Relaxed surfaces of NbN (P-6m2)

Miller indices refer to the conventional cell with roughly a = 2.9 Å, c = 2.9 Å. A slab's termination, or an adsorbate's site, needn't be the most stable one. Unless it was free, the lattice is the bulk crystal's, which may come from another functional.

A (10-10) slab (6 N and 6 Nb atoms), relaxed in PBEsol with the first 4 atoms held:
12
Lattice="2.8566 0 0 0 2.9349 0 0 0 28.3357" pbc="T T F"
Nb 0 0 12.473
N 1.428 1.467 13.321
Nb 0 1.467 15.015
N 1.428 0 15.862
Nb 0 0 7.408
N 1.428 1.467 8.241
Nb 0 1.467 9.925
N 1.428 0 10.776
Nb 0 0 17.57
N 1.428 1.467 18.406
Nb 0 1.467 20.16
N 1.428 0 20.748

A (10-11) slab (8 N and 8 Nb atoms), relaxed in PBEsol with the first 6 atoms held:
16
Lattice="2.9349 0 0 1.4675 3.8237 0 0 0 28.3886" pbc="T T F"
Nb 2.935 2.134 11.504
N 1.467 2.638 13.087
Nb 1.467 0.445 13.403
N 2.935 0.949 14.985
Nb 1.467 2.579 15.302
N 2.935 3.083 16.884
N 2.935 0.197 7.482
Nb 1.467 1.645 7.727
N 2.935 2.192 9.289
Nb 2.935 0.01 9.594
N 1.467 0.514 11.189
Nb 2.935 0.892 17.2
N 1.467 1.375 18.806
Nb 2.935 3.017 19.106
N 1.467 3.489 20.633
Nb 1.467 1.327 20.953

A (30-31) slab (15 N and 15 Nb atoms), relaxed in PBEsol with the first 12 atoms held:
30
Lattice="2.9349 0 0 1.4675 8.9388 0 0 0 26.5578" pbc="T T F"
N 2.935 0.406 11.045
Nb 1.467 4.755 11.451
N 2.935 3.144 11.857
Nb 1.467 7.493 12.264
N 2.935 5.883 12.67
Nb 2.935 1.293 13.076
N 2.935 8.622 13.482
Nb 2.935 4.032 13.888
N 1.467 2.422 14.294
Nb 2.935 6.771 14.7
N 1.467 5.16 15.106
Nb 1.467 0.571 15.513
Nb 1.467 8.79 7.518
N 2.935 7.395 7.902
Nb 2.935 2.687 8.23
N 1.467 1.104 8.616
Nb 2.935 5.512 8.964
N 1.467 3.889 9.385
Nb 2.935 8.219 9.864
N 1.467 6.579 10.235
Nb 1.467 2.022 10.631
N 1.467 7.891 15.919
Nb 1.467 3.319 16.292
N 2.935 1.705 16.701
Nb 1.467 6.04 17.201
N 2.935 4.379 17.516
Nb 1.467 8.774 17.98
N 2.935 7.229 18.15
Nb 2.935 2.575 18.653
N 1.467 1.114 18.906

A (20-21) slab (13 N and 13 Nb atoms), relaxed in PBEsol with the first 10 atoms held:
26
Lattice="2.9349 0 0 1.4675 6.2531 0 0 0 28.9071" pbc="T T F"
Nb 1.467 4.187 12.035
N 2.935 2.537 12.228
Nb 2.935 0.544 13.196
N 2.935 5.147 13.389
Nb 2.935 3.154 14.357
N 1.467 1.504 14.55
Nb 2.935 5.764 15.518
N 1.467 4.114 15.711
Nb 1.467 2.121 16.679
N 2.935 0.471 16.873
Nb 1.467 6.107 7.488
N 2.935 4.66 7.693
Nb 2.935 2.643 8.506
N 1.467 0.989 8.707
Nb 2.935 5.235 9.739
N 1.467 3.555 9.898
Nb 1.467 1.589 10.855
N 1.467 6.204 11.076
Nb 1.467 4.721 17.856
N 2.935 3.083 18.059
Nb 2.935 1.093 18.976
N 2.935 5.687 19.181
Nb 2.935 3.666 20.243
N 1.467 1.989 20.325
Nb 1.467 0.049 21.229
N 1.467 4.799 21.288
